Relaxed structures: Fm-3m SrCl2(111) on F-43m InP(100)

5 cells of SrCl2(111) on 6 of InP(100), with [1-21] along [01-1]; the film is strained by +1.5% and −2.4% in the plane and +0.8% along its normal. The learned potential PET-MAD placed the film on the substrate, for up to three pairs of terminations. DFT then relaxed up to 6 Å on each side of the interface, with the rest of the substrate held and the rest of the film rigid, and the same atoms of each slab alone.

The interface (50 Cl, 48 In, 48 P and 25 Sr atoms), relaxed in r2SCAN+rVV10:
171
Lattice="0 8.3241 0 -12.4861 -4.162 0 0 0 56" pbc="T T F"
In -8.325 0.005 7.046
In -0.001 0.005 7.046
In -4.163 4.167 7.046
P -8.323 -2.378 7.252
P -4.161 1.784 7.252
P -8.323 2.387 7.254
P 0.001 2.387 7.254
P 0.001 5.946 7.252
P -4.161 6.549 7.254
In -10.404 -2.082 8.807
In -6.247 -2.082 8.808
In -10.409 2.08 8.808
In -6.242 2.08 8.807
In -2.084 2.08 8.808
In -2.08 6.242 8.807
P -10.398 -0.002 10.295
P -6.25 -0.001 10.295
P -2.074 -0.002 10.295
P -10.412 4.161 10.295
P -6.236 4.16 10.295
P -2.088 4.161 10.295
In -8.324 0 11.758
In -4.162 0 11.758
In 0 0 11.758
In -8.324 4.162 11.758
In -4.162 4.162 11.758
In 0 4.162 11.758
P -8.324 -2.081 13.23
P -8.324 2.081 13.23
P -4.162 2.081 13.23
P 0 2.081 13.23
P -4.162 6.243 13.23
P 0 6.243 13.23
In -10.405 -2.081 14.701
In -6.243 -2.081 14.701
In -10.405 2.081 14.701
In -6.243 2.081 14.701
In -2.081 2.081 14.701
In -2.081 6.243 14.701
P -10.405 0 16.173
P -6.243 0 16.173
P -2.081 0 16.173
P -10.405 4.162 16.173
P -6.243 4.162 16.173
P -2.081 4.162 16.173
In -8.324 0 17.645
In -4.162 0 17.645
In 0 0 17.645
In -8.324 4.162 17.645
In -4.162 4.162 17.645
In 0 4.162 17.645
P -8.324 -2.081 19.116
P -8.324 2.081 19.116
P -4.162 2.081 19.116
P 0 2.081 19.116
P -4.162 6.243 19.116
P 0 6.243 19.116
In -10.405 -2.081 20.587
In -6.243 -2.081 20.587
In -10.405 2.081 20.587
In -6.243 2.081 20.587
In -2.081 2.081 20.587
In -2.081 6.243 20.587
P -10.405 0 22.059
P -6.243 0 22.059
P -2.081 0 22.059
P -10.405 4.162 22.059
P -6.243 4.162 22.059
P -2.081 4.162 22.059
In -8.324 0 23.53
In -4.162 0 23.53
In 0 0 23.53
In -8.324 4.162 23.53
In -4.162 4.162 23.53
In 0 4.162 23.53
P -12.466 -2.066 25.009
P -8.326 -2.081 25.038
P -8.326 2.073 24.99
P -4.154 2.067 24.976
P -0.011 6.23 24.978
P -4.185 6.258 25.01
In -10.424 2.048 26.456
In -6.227 2.046 26.452
In -2.077 2.099 26.458
In -2.089 6.261 26.462
In -10.409 -2.098 26.555
In -6.243 6.224 26.555
P -1.698 0.008 27.993
P -10.703 4.099 28.019
P -5.944 4.095 28.016
P -2.473 4.166 27.99
P -10.202 0.026 28.088
P -6.455 0.025 28.085
In -8.324 3.898 28.288
In -4.064 0.139 28.376
In -0.108 4.294 28.377
Cl -3.579 1.842 30.541
Cl -0.638 6.003 30.542
Cl -8.353 2.129 30.564
Cl -10.822 -2.221 30.844
Cl -5.911 6.095 30.846
Sr -0.819 0.498 31.543
Sr -3.417 4.658 31.543
Sr -10.755 0.547 31.681
Sr -5.959 0.542 31.671
Sr -8.365 4.769 31.894
Cl -3.262 -0.879 32.565
Cl -0.975 3.286 32.575
Cl -8.36 -0.728 32.748
Cl -10.832 3.293 32.74
Cl -5.886 3.288 32.739
Cl -0.863 0.469 34.639
Cl -3.375 4.634 34.64
Cl -10.895 0.434 34.675
Cl -5.824 0.432 34.671
Cl -8.36 4.642 34.763
Sr -8.361 -0.921 35.7
Sr -3.366 -0.921 35.7
Sr -10.858 3.241 35.7
Sr -5.864 3.241 35.7
Sr -0.869 3.241 35.7
Cl -10.858 -2.29 36.723
Cl -8.361 1.872 36.723
Cl -3.366 1.872 36.723
Cl -5.864 6.034 36.723
Cl -0.869 6.034 36.723
Cl -8.361 -0.939 38.729
Cl -3.366 -0.939 38.729
Cl -10.858 3.224 38.729
Cl -5.863 3.223 38.729
Cl -0.869 3.223 38.729
Sr -10.858 -2.308 39.752
Sr -8.361 1.854 39.752
Sr -3.366 1.854 39.752
Sr -5.864 6.016 39.752
Sr -0.869 6.016 39.752
Cl -10.858 0.484 40.775
Cl -5.864 0.484 40.775
Cl -0.869 0.484 40.775
Cl -8.361 4.646 40.775
Cl -3.366 4.646 40.775
Cl -10.858 -2.326 42.781
Cl -8.361 1.836 42.781
Cl -3.366 1.836 42.781
Cl -5.863 5.998 42.781
Cl -0.869 5.998 42.781
Sr -10.858 0.467 43.804
Sr -5.864 0.467 43.804
Sr -0.869 0.467 43.804
Sr -8.361 4.629 43.804
Sr -3.366 4.629 43.804
Cl -8.363 -0.911 44.819
Cl -3.369 -0.911 44.819
Cl -10.861 3.251 44.819
Cl -5.866 3.251 44.819
Cl -0.872 3.251 44.819
Cl -10.852 0.399 46.812
Cl -5.858 0.399 46.812
Cl -0.864 0.399 46.812
Cl -8.355 4.561 46.812
Cl -3.361 4.561 46.812
Sr -8.359 -0.977 47.829
Sr -3.365 -0.977 47.829
Sr -10.856 3.185 47.829
Sr -5.862 3.185 47.829
Sr -0.867 3.185 47.829
Cl -10.852 -2.362 48.95
Cl -8.355 1.801 48.95
Cl -3.361 1.8 48.95
Cl -5.858 5.963 48.95
Cl -0.863 5.963 48.95

The strained slab of Fm-3m SrCl2(111) alone (50 Cl and 25 Sr atoms), relaxed in r2SCAN+rVV10:
75
Lattice="0 8.3241 0 -12.4861 -4.162 0 0 0 32" pbc="T T F"
Cl -10.862 -2.285 6.809
Cl -8.364 1.878 6.804
Cl -3.377 1.878 6.809
Cl -5.863 6.043 6.805
Cl -0.871 6.044 6.807
Sr -10.86 0.49 7.926
Sr -5.866 0.491 7.924
Sr -0.874 0.487 7.928
Sr -8.367 4.653 7.925
Sr -3.373 4.65 7.927
Cl -8.366 -0.88 8.941
Cl -3.369 -0.879 8.943
Cl -10.86 3.284 8.941
Cl -5.87 3.285 8.941
Cl -0.875 3.284 8.939
Cl -10.863 0.43 10.931
Cl -5.869 0.43 10.929
Cl -0.873 0.43 10.931
Cl -8.367 4.593 10.928
Cl -3.373 4.592 10.929
Sr -8.365 -0.948 11.946
Sr -3.371 -0.948 11.946
Sr -10.863 3.214 11.946
Sr -5.868 3.214 11.946
Sr -0.874 3.214 11.946
Cl -10.863 -2.318 12.969
Cl -8.365 1.844 12.969
Cl -3.371 1.844 12.969
Cl -5.868 6.006 12.969
Cl -0.874 6.006 12.969
Cl -8.365 -0.966 14.975
Cl -3.371 -0.966 14.975
Cl -10.863 3.196 14.975
Cl -5.868 3.196 14.975
Cl -0.874 3.196 14.975
Sr -10.863 -2.336 15.998
Sr -8.365 1.826 15.998
Sr -3.371 1.826 15.998
Sr -5.868 5.989 15.998
Sr -0.874 5.988 15.998
Cl -10.863 0.457 17.021
Cl -5.868 0.457 17.021
Cl -0.874 0.457 17.021
Cl -8.365 4.619 17.021
Cl -3.371 4.619 17.021
Cl -10.863 -2.353 19.027
Cl -8.365 1.808 19.027
Cl -3.371 1.808 19.027
Cl -5.868 5.971 19.027
Cl -0.874 5.971 19.027
Sr -10.863 0.439 20.05
Sr -5.868 0.439 20.05
Sr -0.874 0.439 20.05
Sr -8.365 4.601 20.05
Sr -3.371 4.601 20.05
Cl -8.368 -0.939 21.066
Cl -3.373 -0.939 21.066
Cl -10.865 3.223 21.066
Cl -5.871 3.223 21.066
Cl -0.876 3.223 21.066
Cl -10.857 0.371 23.059
Cl -5.863 0.371 23.059
Cl -0.868 0.371 23.059
Cl -8.36 4.533 23.059
Cl -3.365 4.533 23.059
Sr -8.364 -1.004 24.075
Sr -3.369 -1.004 24.075
Sr -10.861 3.158 24.075
Sr -5.866 3.158 24.075
Sr -0.872 3.158 24.075
Cl -10.857 -2.389 25.196
Cl -8.36 1.773 25.196
Cl -3.365 1.773 25.196
Cl -5.862 5.935 25.196
Cl -0.868 5.935 25.196

The interface (50 Cl, 48 In, 48 P and 25 Sr atoms), relaxed in r2SCAN+rVV10:
171
Lattice="0 8.3241 0 -12.4861 -4.162 0 0 0 57.6" pbc="T T F"
P -8.32 -2.136 6.889
P -12.482 2.026 6.889
P -4.158 2.026 6.889
In -9.93 -2.075 8.711
In -6.722 -2.071 8.722
In -10.884 2.091 8.722
In -5.768 2.087 8.711
In -2.56 2.091 8.722
In -1.606 6.25 8.711
P -10.405 0.005 10.12
P -6.248 0.008 10.123
P -2.081 0.005 10.12
P -10.41 4.17 10.123
P -6.243 4.167 10.12
P -2.086 4.17 10.123
In -8.328 0.025 11.618
In -4.164 -0.025 11.614
In -0.003 0.025 11.618
In -8.326 4.137 11.614
In -0.002 4.137 11.614
In -4.165 4.187 11.618
P -8.324 -2.081 13.083
P -8.324 2.081 13.083
P -4.162 2.081 13.083
P 0 2.081 13.083
P -4.162 6.243 13.083
P 0 6.243 13.083
In -10.405 -2.081 14.554
In -6.243 -2.081 14.554
In -10.405 2.081 14.554
In -6.243 2.081 14.554
In -2.081 2.081 14.554
In -2.081 6.243 14.554
P -10.405 0 16.026
P -6.243 0 16.026
P -2.081 0 16.026
P -10.405 4.162 16.026
P -6.243 4.162 16.026
P -2.081 4.162 16.026
In -8.324 0 17.497
In -4.162 0 17.497
In 0 0 17.497
In -8.324 4.162 17.497
In -4.162 4.162 17.497
In 0 4.162 17.497
P -8.324 -2.081 18.969
P -8.324 2.081 18.969
P -4.162 2.081 18.969
P 0 2.081 18.969
P -4.162 6.243 18.969
P 0 6.243 18.969
In -10.405 -2.081 20.44
In -6.243 -2.081 20.44
In -10.405 2.081 20.44
In -6.243 2.081 20.44
In -2.081 2.081 20.44
In -2.081 6.243 20.44
P -10.405 0 21.912
P -6.243 0 21.912
P -2.081 0 21.912
P -10.405 4.162 21.912
P -6.243 4.162 21.912
P -2.081 4.162 21.912
In -8.324 0 23.383
In -4.162 0 23.383
In 0 0 23.383
In -8.324 4.162 23.383
In -4.162 4.162 23.383
In 0 4.162 23.383
P -8.324 -2.081 24.855
P -8.324 2.081 24.855
P -4.162 2.081 24.855
P 0 2.081 24.855
P -4.162 6.243 24.855
P 0 6.243 24.855
In -10.412 2.04 26.25
In -10.391 -2.127 26.316
In -6.25 -2.074 26.31
In -6.229 2.119 26.361
In -2.097 2.111 26.367
In -2.062 6.245 26.374
P -10.544 -0.012 27.705
P -10.447 4.077 27.718
P -6.314 -0.015 27.787
P -2.135 0.022 27.855
P -6.242 4.234 27.862
P -2.117 4.179 27.923
In -8.515 0.339 29.103
In -0.007 0.218 29.248
In -8.409 3.728 29.161
In -4.269 -0.196 29.295
In -0.024 3.825 29.367
In -4.199 4.556 29.407
P -11.476 -2.193 30.637
Cl -12.43 2.106 30.628
Cl -4.135 2.133 30.559
P -7.923 1.979 30.785
P -4.219 6.424 31.088
Cl -1.802 3.818 32.405
Cl -9.153 -0.741 33.003
Cl -6.86 3.966 33.179
Sr -1.699 6.521 33.175
Sr -6.484 -1.647 33.283
Sr -11.911 -1.626 33.546
Sr -4.238 2.763 33.494
Sr -9.062 2.101 33.554
Cl -1.933 0.905 34.196
Cl -6.327 0.941 34.405
Cl -11.759 1.195 34.359
Cl -10.284 4.532 34.391
Cl -4.088 5.511 34.519
Cl -6.861 -1.856 36.31
Cl -4.164 2.436 36.435
Cl -11.801 -1.729 36.493
Cl -9.107 2.268 36.501
Cl -1.672 6.549 36.462
Sr -11.718 0.982 37.444
Sr -6.724 0.982 37.444
Sr -1.73 0.982 37.444
Sr -9.221 5.144 37.444
Sr -4.227 5.144 37.444
Cl -9.221 -0.388 38.467
Cl -4.227 -0.388 38.467
Cl -11.719 3.774 38.467
Cl -6.724 3.774 38.467
Cl -1.73 3.774 38.467
Cl -11.718 0.964 40.473
Cl -6.724 0.964 40.473
Cl -1.73 0.964 40.473
Cl -9.221 5.126 40.473
Cl -4.227 5.126 40.473
Sr -9.221 -0.406 41.496
Sr -4.227 -0.406 41.496
Sr -11.718 3.756 41.496
Sr -6.724 3.756 41.496
Sr -1.73 3.756 41.496
Cl -11.719 -1.775 42.519
Cl -6.724 -1.775 42.519
Cl -9.221 2.387 42.519
Cl -4.227 2.387 42.519
Cl -1.73 6.549 42.519
Cl -9.221 -0.424 44.525
Cl -4.227 -0.424 44.525
Cl -11.718 3.739 44.525
Cl -6.724 3.739 44.525
Cl -1.73 3.739 44.525
Sr -11.718 -1.793 45.548
Sr -6.724 -1.793 45.548
Sr -9.221 2.369 45.548
Sr -4.227 2.369 45.548
Sr -1.73 6.531 45.548
Cl -11.721 0.991 46.563
Cl -6.727 0.991 46.563
Cl -1.732 0.991 46.563
Cl -9.224 5.153 46.563
Cl -4.229 5.153 46.563
Cl -11.713 -1.861 48.556
Cl -6.719 -1.861 48.556
Cl -9.216 2.301 48.556
Cl -4.221 2.301 48.556
Cl -1.724 6.463 48.556
Sr -11.717 0.926 49.573
Sr -6.722 0.926 49.573
Sr -1.728 0.926 49.573
Sr -9.22 5.088 49.573
Sr -4.225 5.088 49.573
Cl -9.216 -0.459 50.694
Cl -4.221 -0.459 50.694
Cl -11.713 3.703 50.694
Cl -6.718 3.703 50.694
Cl -1.724 3.703 50.694
